Relaxed surfaces of Sr3Nb2O8 (R-3m)

Miller indices refer to the conventional cell with roughly a = 6.0 Å, c = 20.2 Å. A slab's termination, or an adsorbate's site, needn't be the most stable one. Unless it was free, the lattice is the bulk crystal's, which may come from another functional.

A (01-15) slab (6 Nb, 24 O and 9 Sr atoms), relaxed in RPBE with the first 13 atoms held:
39
Lattice="6.1308 0 0 3.0654 11.1195 0 0 0 24.6369" pbc="T T F"
O 6.131 10.719 10.915
O 4.589 7.645 11.251
O 7.672 7.645 11.251
O 3.065 2.486 11.769
Sr 3.065 5.029 12.205
Nb 6.131 7.296 12.262
Sr 3.065 9.563 12.318
Nb 3.065 0.71 12.375
Sr 6.131 2.977 12.432
O 6.131 5.52 12.868
O 1.524 0.361 13.386
O 4.607 0.361 13.386
O 6.131 8.407 13.722
O 6.131 4.148 7.561
O 1.601 0.757 8.222
O 4.529 0.757 8.222
O 6.131 7.073 8.457
Sr 6.131 9.788 8.727
Nb 6.131 5.238 8.968
Nb 6.131 0.379 9.082
Sr 3.065 2.688 9.061
O 3.065 9.618 9.35
Sr 3.065 7.109 9.403
O 1.606 4.82 9.951
O 4.525 4.82 9.951
O 6.131 1.287 10.7
O 3.065 6.719 13.937
O 1.46 3.186 14.686
O 4.671 3.186 14.686
Sr 6.131 0.897 15.234
O 3.065 9.508 15.287
Sr 6.131 5.319 15.576
Nb 3.065 7.627 15.555
Nb 3.065 2.768 15.669
Sr 6.131 9.338 15.909
O 3.065 0.933 16.18
O 4.667 7.249 16.415
O 7.595 7.249 16.415
O 3.065 3.858 17.075

A (01-15) slab (6 Nb, 24 O and 9 Sr atoms), relaxed in RPBE with the first 25 atoms held:
39
Lattice="6.1308 0 0 3.0654 11.1195 0 0 0 24.6369" pbc="T T F"
O 6.131 4.148 6.311
O 1.601 0.757 6.972
O 4.529 0.757 6.972
O 6.131 7.073 7.207
Sr 6.131 9.788 7.477
Nb 6.131 5.238 7.718
Nb 6.131 0.379 7.832
Sr 3.065 2.688 7.811
O 3.065 9.618 8.1
Sr 3.065 7.109 8.153
O 1.606 4.82 8.701
O 4.525 4.82 8.701
O 6.131 1.287 9.45
O 6.131 10.719 9.665
O 4.589 7.645 10.001
O 7.672 7.645 10.001
O 3.065 2.486 10.519
Sr 3.065 5.029 10.955
Nb 6.131 7.296 11.012
Nb 3.065 0.71 11.125
Sr 3.065 9.563 11.068
Sr 6.131 2.977 11.182
O 6.131 5.52 11.618
O 1.524 0.361 12.136
O 4.607 0.361 12.136
O 6.131 8.476 12.424
O 3.065 6.736 12.671
O 1.459 3.187 13.442
O 4.671 3.187 13.442
Sr 6.131 0.895 13.983
O 3.065 9.508 14.044
Sr 6.131 5.297 14.342
Nb 3.065 7.625 14.298
Nb 3.065 2.769 14.424
Sr 6.131 9.341 14.633
O 3.065 0.935 14.932
O 4.671 7.241 15.148
O 7.591 7.241 15.148
O 3.065 3.861 15.829

A (01-15) slab with H added as an adsorbate (1 H, 6 Nb, 24 O and 9 Sr atoms, net moment 1 μB), relaxed in RPBE with the first 25 atoms held:
40
Lattice="6.1308 0 0 3.0654 11.1195 0 0 0 24.6369" pbc="T T F"
O 6.131 4.148 6.311
O 1.601 0.757 6.972
O 4.529 0.757 6.972
O 6.131 7.073 7.207
Sr 6.131 9.788 7.477
Nb 6.131 5.238 7.718
Nb 6.131 0.379 7.832
Sr 3.065 2.688 7.811
O 3.065 9.618 8.1
Sr 3.065 7.109 8.153
O 1.606 4.82 8.701
O 4.525 4.82 8.701
O 6.131 1.287 9.45
O 6.131 10.719 9.665
O 4.589 7.645 10.001
O 7.672 7.645 10.001
O 3.065 2.486 10.519
Sr 3.065 5.029 10.955
Nb 6.131 7.296 11.012
Nb 3.065 0.71 11.125
Sr 3.065 9.563 11.068
Sr 6.131 2.977 11.182
O 6.131 5.52 11.618
O 1.524 0.361 12.136
O 4.607 0.361 12.136
O 6.119 8.488 12.423
O 3.113 6.94 12.608
O 4.279 3.497 12.992
O 1.354 3.224 13.616
Sr 6.279 0.865 14.101
Nb 3.072 2.717 14.245
Sr 5.953 5.202 14.325
Nb 3.025 7.625 14.321
O 2.785 9.521 14.278
Sr 6.245 9.289 14.613
O 2.759 0.952 14.835
O 7.605 6.995 15.117
O 4.645 7.266 15.167
O 4.781 3.026 15.552
H 4.574 2.915 16.492

A (01-15) slab (6 Nb, 24 O and 9 Sr atoms), relaxed in RPBE with the first 25 atoms held:
39
Lattice="6.1308 0 0 3.0654 11.1195 0 0 0 24.6369" pbc="T T F"
O 6.131 4.148 6.311
O 1.601 0.757 6.972
O 4.529 0.757 6.972
O 6.131 7.073 7.207
Sr 6.131 9.788 7.477
Nb 6.131 5.238 7.718
Nb 6.131 0.379 7.832
Sr 3.065 2.688 7.811
O 3.065 9.618 8.1
Sr 3.065 7.109 8.153
O 1.606 4.82 8.701
O 4.525 4.82 8.701
O 6.131 1.287 9.45
O 6.131 10.719 9.665
O 4.589 7.645 10.001
O 7.672 7.645 10.001
O 3.065 2.486 10.519
Sr 3.065 5.029 10.955
Nb 6.131 7.296 11.012
Nb 3.065 0.71 11.125
Sr 3.065 9.563 11.068
Sr 6.131 2.977 11.182
O 6.131 5.52 11.618
O 1.524 0.361 12.136
O 4.607 0.361 12.136
O 6.134 8.49 12.416
O 3.214 6.704 12.719
O 4.461 3.276 13.063
Sr 6.047 0.857 14.039
O 1.417 3.118 14.057
O 2.828 9.471 14.051
Nb 3.084 7.605 14.329
Nb 3.278 2.863 14.492
Sr 5.904 5.243 14.532
Sr 6.34 9.275 14.633
O 3.662 1.084 15
O 7.633 7.1 15.16
O 4.7 7.42 15.228
O 3.951 4.047 15.693

A (01-15) slab with OH added as an adsorbate (1 H, 6 Nb, 25 O and 9 Sr atoms, net moment 1 μB), relaxed in r2SCAN with the first 25 atoms held:
41
Lattice="5.9274 0 0 2.9637 10.8661 0 0 0 24.4802" pbc="T T F"
O 5.927 4.008 6.483
O 1.58 0.907 6.954
O 4.347 0.907 6.954
O 5.927 7.027 7.181
Sr 5.927 9.673 7.502
Nb 5.927 0.545 7.805
Sr 2.964 2.798 7.815
Nb 5.927 5.231 7.769
O 2.964 9.542 8.025
Sr 2.964 7.109 8.083
O 1.568 4.888 8.767
O 4.359 4.888 8.767
O 5.927 1.384 9.453
O 5.927 10.703 9.615
O 4.412 7.7 9.91
O 7.443 7.7 9.91
O 2.964 2.715 10.452
Sr 2.964 5.192 10.902
Nb 5.927 7.384 10.927
Sr 2.964 9.607 10.99
Nb 2.964 0.964 11.053
Sr 5.927 3.156 11.078
O 5.927 5.633 11.529
O 1.448 0.648 12.07
O 4.479 0.648 12.07
O 5.893 8.635 12.269
O 2.777 7.038 12.515
O 1.664 3.49 12.889
O 4.565 3.547 13.386
Sr 5.869 1.261 13.967
O 3.234 9.673 14.041
Nb 2.93 3.133 14.187
Sr 6.183 5.487 14.237
Nb 2.995 7.805 14.182
Sr 5.848 9.56 14.4
O 3.2 1.368 14.724
O 4.558 7.219 14.941
O 7.331 7.594 15.071
O 1.017 3.209 15.449
O 2.83 4.664 15.386
H 1.21 3.196 16.391

A (01-15) slab with OH added as an adsorbate (1 H, 6 Nb, 25 O and 9 Sr atoms, net moment 1 μB), relaxed in r2SCAN with the first 25 atoms held:
41
Lattice="5.9274 0 0 2.9637 10.8661 0 0 0 24.4802" pbc="T T F"
O 5.927 4.008 6.483
O 1.58 0.907 6.954
O 4.347 0.907 6.954
O 5.927 7.027 7.181
Sr 5.927 9.673 7.502
Nb 5.927 0.545 7.805
Sr 2.964 2.798 7.815
Nb 5.927 5.231 7.769
O 2.964 9.542 8.025
Sr 2.964 7.109 8.083
O 1.568 4.888 8.767
O 4.359 4.888 8.767
O 5.927 1.384 9.453
O 5.927 10.703 9.615
O 4.412 7.7 9.91
O 7.443 7.7 9.91
O 2.964 2.715 10.452
Sr 2.964 5.192 10.902
Nb 5.927 7.384 10.927
Sr 2.964 9.607 10.99
Nb 2.964 0.964 11.053
Sr 5.927 3.156 11.078
O 5.927 5.633 11.529
O 1.448 0.648 12.07
O 4.479 0.648 12.07
O 5.907 8.612 12.284
O 2.697 6.907 12.595
O 1.692 3.561 12.899
O 4.668 3.488 13.411
Sr 5.901 1.194 13.943
O 3.234 9.605 13.911
Sr 6.281 5.591 14.148
Nb 2.965 3.302 14.209
Nb 3.031 7.758 14.205
Sr 5.884 9.499 14.439
O 3.459 1.354 14.761
O 4.662 7.312 14.925
O 2.733 4.781 15.184
O 7.399 7.652 15.165
O 1.521 2.263 15.533
H 1.731 2.458 16.45

A (01-15) slab (6 Nb, 24 O and 9 Sr atoms), relaxed in r2SCAN with the first 25 atoms held:
39
Lattice="5.9274 0 0 2.9637 10.8661 0 0 0 24.4802" pbc="T T F"
O 5.927 4.008 6.483
O 1.58 0.907 6.954
O 4.347 0.907 6.954
O 5.927 7.027 7.181
Sr 5.927 9.673 7.502
Nb 5.927 0.545 7.805
Sr 2.964 2.798 7.815
Nb 5.927 5.231 7.769
O 2.964 9.542 8.025
Sr 2.964 7.109 8.083
O 1.568 4.888 8.767
O 4.359 4.888 8.767
O 5.927 1.384 9.453
O 5.927 10.703 9.615
O 4.412 7.7 9.91
O 7.443 7.7 9.91
O 2.964 2.715 10.452
Sr 2.964 5.192 10.902
Nb 5.927 7.384 10.927
Sr 2.964 9.607 10.99
Nb 2.964 0.964 11.053
Sr 5.927 3.156 11.078
O 5.927 5.633 11.529
O 1.448 0.648 12.07
O 4.479 0.648 12.07
O 5.883 8.63 12.272
O 2.677 6.918 12.583
O 1.726 3.573 12.837
O 4.72 3.422 13.717
Sr 6.032 1.205 13.936
O 3.209 9.641 13.919
Nb 2.899 3.172 14.232
Sr 6.255 5.533 14.214
Nb 2.976 7.792 14.186
Sr 5.802 9.539 14.425
O 2.556 1.402 14.772
O 4.573 7.275 14.92
O 7.347 7.654 15.139
O 2.278 4.385 15.403

A (01-15) slab (6 Nb, 24 O and 9 Sr atoms), relaxed in HSE06+D4 with the first 25 atoms held:
39
Lattice="5.9274 0 0 2.9637 10.8661 0 0 0 24.4802" pbc="T T F"
O 5.927 4.008 6.483
O 1.58 0.907 6.954
O 4.347 0.907 6.954
O 5.927 7.027 7.181
Sr 5.927 9.673 7.502
Nb 5.927 0.545 7.805
Sr 2.964 2.798 7.815
Nb 5.927 5.231 7.769
O 2.964 9.542 8.025
Sr 2.964 7.109 8.083
O 1.568 4.888 8.767
O 4.359 4.888 8.767
O 5.927 1.384 9.453
O 5.927 10.703 9.615
O 4.412 7.7 9.91
O 7.443 7.7 9.91
O 2.964 2.715 10.452
Sr 2.964 5.192 10.902
Nb 5.927 7.384 10.927
Sr 2.964 9.607 10.99
Nb 2.964 0.964 11.053
Sr 5.927 3.156 11.078
O 5.927 5.633 11.529
O 1.448 0.648 12.07
O 4.479 0.648 12.07
O 5.896 8.613 12.265
O 2.734 6.934 12.548
O 1.724 3.568 12.832
O 4.69 3.398 13.744
Sr 6.018 1.175 13.923
O 3.21 9.613 13.912
Nb 2.872 3.157 14.232
Sr 6.217 5.496 14.231
Nb 2.97 7.774 14.156
Sr 5.781 9.495 14.413
O 2.521 1.401 14.759
O 4.546 7.251 14.906
O 7.332 7.62 15.074
O 2.244 4.357 15.393

A (10-11) slab (12 Nb, 48 O and 18 Sr atoms), relaxed in r2SCAN with the first 28 atoms held:
78
Lattice="7.4871 0 0 -2.7268 10.9501 0 0 0 30.4141" pbc="T T F"
Sr 2.38 2.22 12.705
Sr 4.76 7.695 12.705
Sr 6.444 3.708 13.672
Sr 1.337 9.183 13.672
O 4.544 1.279 13.85
O -0.563 6.754 13.85
O 0.216 1.555 14.029
O 1.391 4.256 14.029
O 2.596 7.03 14.029
O 3.771 9.731 14.029
O 4.332 4.627 14.27
O -0.775 10.102 14.27
Nb 2.723 5.326 14.725
Nb -2.384 10.801 14.725
Nb 4.417 1.335 15.689
Nb -0.69 6.81 15.689
O 2.809 2.034 16.144
O 5.189 7.509 16.144
O 5.75 2.404 16.385
O -0.563 5.106 16.385
O 0.643 7.879 16.385
O 1.817 10.581 16.385
O 2.596 5.381 16.564
O -2.511 10.856 16.564
Sr 0.696 2.952 16.742
Sr 3.076 8.427 16.742
Sr 4.76 4.44 17.709
Sr -0.347 9.915 17.709
Sr -2.703 10.858 8.438
O -0.09 4.611 8.488
O 1.521 1.957 8.564
Sr -0.918 6.946 8.804
Sr 3.927 1.707 8.933
O -0.601 9.688 8.895
O 2.446 10.254 8.878
O 4.04 4.156 9.101
O 4.382 8.138 9.091
O 6.34 1.909 9.42
Nb 0.303 3.109 9.411
O 1.357 7.335 9.463
Nb 2.69 8.589 9.692
Nb -0.552 10.062 10.691
Nb 4.511 4.697 10.768
O 6.036 5.792 10.919
O -2.225 10.78 10.965
O 3.389 0.492 11.115
O 0.773 3.475 11.196
O 2.735 8.98 11.516
O 3.259 5.784 11.566
Sr 5.834 0.686 11.749
O 4.76 3.109 11.725
O -0.35 8.529 11.686
Sr 0.897 6.147 11.754
Sr 6.413 0.499 18.665
O 2.384 3.607 18.728
Sr 1.136 5.988 18.66
O 4.76 9.026 18.689
O -1.226 6.351 18.848
O -0.701 3.155 18.899
O 1.26 8.66 19.218
O 1.371 0.694 19.299
O 4.259 1.355 19.449
O 3.484 6.343 19.495
Nb 5.01 7.438 19.646
Nb 2.586 2.074 19.723
Nb -0.656 3.547 20.722
O 0.677 4.8 20.951
Nb 1.731 9.026 21.003
O 3.181 10.226 20.994
O 5.139 3.998 21.323
O 5.48 7.979 21.313
O -0.413 1.881 21.536
O 2.634 2.447 21.519
Sr -1.893 10.429 21.482
Sr 2.951 5.19 21.611
O 0.512 10.178 21.85
O 2.124 7.524 21.926
Sr 4.736 1.277 21.976

A (10-11) slab (6 Nb, 24 O and 9 Sr atoms), relaxed in r2SCAN with the first 25 atoms held:
39
Lattice="5.97 0 0 -2.985 6.8664 0 0 0 33.1285" pbc="T T F"
Sr 2.985 3.134 12.527
O 0 2.36 12.705
O -1.512 5.147 12.884
O 1.512 5.147 12.884
O 2.985 0.83 13.125
Nb 0 5.943 13.579
Nb 0 2.221 14.544
O 0 0.467 14.999
O 1.512 3.017 15.24
O 4.458 3.017 15.24
O 0 5.805 15.419
Sr 2.985 5.03 15.596
Sr 2.985 1.298 16.564
Sr 0 4.432 17.532
O 2.985 3.657 17.709
O -1.473 6.445 17.889
O 1.473 6.445 17.889
O 0 2.128 18.129
Nb 0 0.374 18.584
Nb 2.985 3.519 19.549
O 2.985 1.765 20.004
O -1.473 4.315 20.245
O 1.473 4.315 20.245
O 0 0.236 20.424
Sr 0 6.328 20.601
O 2.985 1.419 7.916
Nb 2.985 1.182 9.635
O 0 6.24 10.183
O 1.551 2.085 10.502
O 4.419 2.085 10.502
Sr 0 3.879 10.575
Sr 0 0.305 11.58
Sr 0 2.291 21.548
O 1.551 0.51 22.626
O 4.419 0.51 22.626
Sr 2.985 5.583 22.554
O 2.985 3.222 22.946
Nb 2.985 1.413 23.494
O 2.985 1.177 25.212

A (01-15) slab (8 Nb, 32 O and 12 Sr atoms), relaxed in r2SCAN with the first 20 atoms held:
52
Lattice="5.97 0 0 2.985 10.8825 0 0 0 27.6288" pbc="T T F"
O 2.985 2.568 11.697
Sr 2.985 5.05 12.131
Nb 5.97 7.263 12.179
Sr 2.985 9.483 12.236
Nb 2.985 0.821 12.292
Sr 5.97 3.035 12.34
O 5.97 5.517 12.774
O 1.473 0.494 13.297
O 4.497 0.494 13.297
O 5.97 8.37 13.613
O 2.985 6.503 14.015
O 1.473 3.497 14.332
O 4.497 3.497 14.332
O 2.985 9.356 14.855
Sr 5.97 0.956 15.289
Nb 2.985 3.169 15.336
Sr 5.97 5.39 15.393
Nb 2.985 7.61 15.45
Sr 5.97 9.823 15.498
O 2.985 1.423 15.931
O 5.97 4.024 7.635
O 1.586 0.83 8.256
O 4.384 0.83 8.256
O 5.97 6.983 8.498
Sr 5.97 9.612 8.746
Sr 2.985 2.74 9.035
Nb 5.97 5.159 8.994
Nb 5.97 0.428 9.087
O 2.985 9.438 9.254
Sr 2.985 7.013 9.374
O 1.575 4.768 9.97
O 4.395 4.768 9.97
O 5.97 1.204 10.757
O 5.97 10.462 10.937
O 4.389 7.555 11.251
O 7.551 7.555 11.251
O 4.566 7.318 16.378
O 7.374 7.318 16.378
O 2.985 4.412 16.692
O 5.97 2.786 16.872
O 4.56 10.105 17.659
O 7.38 10.105 17.659
Sr 5.97 7.86 18.255
O 5.97 5.435 18.375
Nb 5.97 3.563 18.542
Sr 2.985 1.25 18.594
Nb 2.985 9.714 18.635
Sr 2.985 5.261 18.882
O 2.985 7.89 19.131
O 1.586 3.161 19.373
O 4.384 3.161 19.373
O 2.985 10.849 19.994

A (11-23) slab (8 Nb, 32 O and 12 Sr atoms), relaxed in r2SCAN with the first 24 atoms held:
52
Lattice="7.4871 0 0 2.3802 10.0627 0 0 0 27.9638" pbc="T T F"
O 2.943 4.64 11.802
Nb 3.07 2.816 12.046
O 7.271 4.49 12.095
O 8.477 9.518 12.059
O 5.536 9.316 12.452
Sr 5.107 5.876 12.62
O 4.678 2.435 12.789
O 2.943 7.262 13.146
O 1.737 2.234 13.182
Nb 7.144 8.936 13.194
O 7.271 7.112 13.438
Sr 6.791 1.936 13.764
Sr 8.53 5.066 14.2
O 2.943 9.953 14.525
O 6.096 4.768 14.782
Nb 3.07 8.129 14.769
O 7.271 9.803 14.818
O 3.156 4.566 15.175
Sr 2.727 1.126 15.343
O 4.678 7.748 15.512
O 8.05 2.512 15.869
Nb 4.764 4.186 15.917
O 9.224 7.547 15.905
O 4.891 2.362 16.161
O 4.807 6.557 7.87
Sr 3.396 4.832 8.998
O 4.93 9.416 9.166
Nb 5.204 7.594 9.302
O 8.484 4.562 9.497
O 5.449 4.231 9.898
Sr 4.728 0.292 10.15
O 6.936 7.613 10.074
Nb 7.117 3.697 10.41
O 3.826 7.018 10.448
O 7.09 1.82 10.511
O 2.947 1.887 10.455
Sr 1.174 0.006 11.18
Sr 8.885 6.622 11.223
Sr 6.436 0.38 16.741
Sr 6.66 6.996 16.784
O 4.887 5.114 17.508
O 8.231 5.182 17.452
O 6.388 10.047 17.515
Nb 8.204 3.305 17.554
Sr 3.106 6.71 17.814
O 3.278 9.451 17.89
O 2.384 2.771 18.065
O 6.837 2.44 18.467
Nb 5.01 9.47 18.662
O 5.284 7.649 18.798
Sr 4.438 2.17 18.966
O 3.026 0.445 20.094

A (11-20) slab (8 Nb, 32 O and 12 Sr atoms), relaxed in r2SCAN with the first 22 atoms held:
52
Lattice="7.4871 0 0 2.7268 9.1795 0 0 0 27.3794" pbc="T T F"
Nb 5.45 0.885 12.197
O 7.058 1.719 12.197
O 4.118 2.161 12.197
Sr 1.684 2.815 12.197
Sr 5.107 4.59 12.197
Sr 8.53 6.365 12.197
O 6.096 7.019 12.197
O 3.156 7.46 12.197
Nb 4.764 8.295 12.197
O 2.164 0.164 13.709
O 2.943 4.425 13.67
O 7.271 4.754 13.67
O 8.05 9.015 13.709
Sr 0 0 15.182
Sr 3.423 1.775 15.182
O 0.989 2.429 15.182
O 5.536 2.871 15.182
Nb 7.144 3.705 15.182
Nb 3.07 5.475 15.182
O 4.678 6.309 15.182
O 9.224 6.751 15.182
Sr 6.791 7.404 15.182
O 3.368 4.421 7.936
O 6.846 4.759 7.936
O 1.036 2.304 8.993
O 9.177 6.875 8.993
Nb 7.1 3.492 9.179
Nb 3.114 5.687 9.179
Sr 3.389 2.341 9.282
Sr 6.825 6.839 9.282
O 5.736 2.244 9.362
O 4.477 6.936 9.362
Sr 0 0 9.575
O 2.975 4.554 10.704
O 7.239 4.625 10.704
O 2.122 0.363 10.805
O 8.092 8.817 10.805
O 2.985 4.227 16.574
O 7.228 4.953 16.574
O 2.132 0.035 16.676
O 8.082 9.144 16.676
Sr 5.107 4.59 17.804
O 6.858 2.346 18.017
O 3.356 6.833 18.017
Sr 1.718 2.249 18.097
Sr 8.496 6.93 18.097
Nb 5.494 1.098 18.2
Nb 4.72 8.082 18.2
O 4.07 2.286 18.387
O 6.143 6.894 18.387
O 1.739 0.169 19.443
O 8.475 9.011 19.443

A (0001) slab (4 Nb, 16 O and 6 Sr atoms), relaxed in r2SCAN with the first 10 atoms held:
26
Lattice="5.97 0 0 -2.985 5.1702 0 0 0 27.6281" pbc="T T F"
Nb 0 0 11.892
O 0 1.746 12.487
O -1.473 4.297 12.487
O 1.473 4.297 12.487
Sr 2.985 1.723 13.282
Sr 0 3.447 14.347
O 1.512 0.873 15.141
O 4.458 0.873 15.141
O 2.985 3.424 15.141
Nb 0 0 15.736
Sr 0 0 7.868
O -1.487 2.588 8.385
O 1.487 2.588 8.385
O 0 5.164 8.385
Nb 2.985 1.723 9.033
O 0 0 10.05
Sr 0 3.447 10.314
O 2.985 1.723 10.877
O 0 3.447 16.751
Sr 2.985 1.723 17.314
O 0 0 17.578
Nb 0 3.447 18.595
O 2.985 0.006 19.243
O 1.498 2.582 19.243
O 4.472 2.582 19.243
Sr 0 0 19.76

A (01-15) slab (12 Nb, 48 O and 18 Sr atoms), relaxed in r2SCAN with the first 26 atoms held:
78
Lattice="5.97 0 0 2.985 10.8825 0 0 0 33.9443" pbc="T T F"
O 2.985 6.503 14.015
O 1.473 3.497 14.332
O 4.497 3.497 14.332
O 2.985 9.356 14.855
Sr 5.97 0.956 15.289
Nb 2.985 3.169 15.336
Sr 5.97 5.39 15.393
Nb 2.985 7.61 15.45
Sr 5.97 9.823 15.498
O 2.985 1.423 15.931
O 4.497 7.282 16.455
O 7.443 7.282 16.455
O 2.985 4.276 16.771
O 5.97 2.409 17.173
O 4.497 10.286 17.489
O 7.443 10.286 17.489
O 5.97 5.262 18.013
Sr 5.97 7.745 18.446
Nb 2.985 9.958 18.494
Sr 2.985 1.296 18.551
Nb 5.97 3.516 18.608
Sr 2.985 5.729 18.656
O 2.985 8.212 19.089
O 1.512 3.188 19.613
O 4.458 3.188 19.613
O 5.97 0.182 19.929
O 5.97 4.097 7.588
O 1.59 0.889 8.341
O 4.38 0.889 8.341
O 5.97 7.054 8.487
Sr 5.97 9.62 8.776
Sr 2.985 2.856 8.943
Nb 5.97 5.223 8.957
Nb 5.97 0.411 9.121
O 2.985 9.424 9.147
Sr 2.985 7.027 9.403
O 1.588 4.835 9.906
O 4.382 4.835 9.906
O 5.97 0.985 10.877
O 5.97 10.282 11.051
O 4.388 7.575 11.303
O 7.552 7.575 11.303
O 2.985 2.514 11.511
Sr 2.985 5.065 12.121
Nb 5.97 7.224 12.213
Nb 2.985 0.782 12.257
Sr 2.985 9.539 12.255
Sr 5.97 2.899 12.388
O 5.97 5.415 12.656
O 1.514 0.541 13.351
O 4.456 0.541 13.351
O 5.97 8.157 13.781
O 5.97 9.411 20.164
O 4.499 6.144 20.593
O 7.441 6.144 20.593
O 2.985 1.27 21.288
Sr 2.985 3.786 21.556
Nb 5.97 5.903 21.688
Sr 2.985 8.029 21.689
Nb 5.97 10.344 21.731
Sr 5.97 1.62 21.823
O 5.97 4.171 22.433
O 4.388 9.993 22.641
O 7.552 9.993 22.641
O 5.97 7.286 22.893
O 2.985 5.7 23.068
O 1.397 1.85 24.038
O 4.573 1.85 24.038
Sr 2.985 10.541 24.541
Nb 2.985 6.274 24.823
O 2.985 8.144 24.797
Nb 2.985 1.463 24.987
Sr 5.97 3.83 25.001
Sr 5.97 7.948 25.168
O 5.97 10.514 25.458
O 4.575 5.797 25.604
O 7.365 5.797 25.604
O 2.985 2.589 26.356

A (11-23) slab (12 Nb, 48 O and 18 Sr atoms), relaxed in r2SCAN with the first 28 atoms held:
78
Lattice="7.4871 0 0 2.3802 10.0627 0 0 0 33.4099" pbc="T T F"
Sr 6.791 1.936 13.764
Sr 8.53 5.066 14.2
O 2.943 9.953 14.525
O 6.096 4.768 14.782
Nb 3.07 8.129 14.769
O 7.271 9.803 14.818
O 3.156 4.566 15.175
Sr 2.727 1.126 15.343
O 4.678 7.748 15.512
O 8.05 2.512 15.869
Nb 4.764 4.186 15.917
O 9.224 7.547 15.905
O 4.891 2.362 16.161
Sr 6.791 7.248 16.487
Sr 6.15 0.316 16.923
O 8.05 5.203 17.248
O 3.716 0.018 17.505
Nb 8.177 3.379 17.492
O 4.891 5.053 17.541
O 3.156 9.879 17.898
Sr 2.727 6.439 18.066
O 2.298 2.998 18.235
O 6.844 2.797 18.628
O 8.05 7.824 18.592
Nb 4.764 9.499 18.64
O 4.891 7.675 18.884
Sr 4.411 2.499 19.21
Sr 6.15 5.629 19.646
O 4.638 6.453 8.003
Sr 3.363 4.632 9.14
O 4.855 9.389 9.155
Nb 5.128 7.563 9.359
O 8.431 4.598 9.653
O 6.916 7.651 9.989
Sr 4.704 0.211 10.058
O 6.928 1.838 10.349
O 3.237 2.158 10.323
O 5.432 4.558 10.267
Nb 7.052 3.707 10.521
O 3.809 7.138 10.628
Sr 1.129 0.046 11.155
Sr 8.877 6.706 11.202
O 2.795 4.619 11.932
O 8.579 9.452 11.999
Nb 3.075 2.794 12.063
O 5.718 9.631 12.229
O 7.282 4.148 12.297
Sr 4.969 5.732 12.629
O 1.652 1.964 12.916
O 4.571 2.511 13.068
Nb 7.174 8.987 13.143
O 2.837 7.11 13.249
O 7.175 7.129 13.259
O 5.766 0.436 20.15
O 2.617 0.455 20.161
O 8.369 5.054 20.342
Nb 8.147 8.64 20.267
O 3.802 5.601 20.494
Sr 0.484 1.833 20.781
O 5.659 3.417 21.112
O 2.116 7.996 21.181
Nb 2.379 4.771 21.347
O 6.742 8.176 21.411
O 2.658 2.946 21.477
Sr 4.064 0.859 22.208
Sr 4.324 7.519 22.255
O 1.644 0.427 22.782
Nb 5.889 3.858 22.889
O 7.509 3.007 23.142
O 2.216 5.407 23.086
O 6.013 5.727 23.06
Sr 8.237 7.353 23.351
O 8.405 9.976 23.421
O 4.51 2.967 23.757
Nb 0.325 0.002 24.051
Sr 2.091 2.933 24.27
O 2.979 8.239 24.254
O 0.815 1.112 25.407
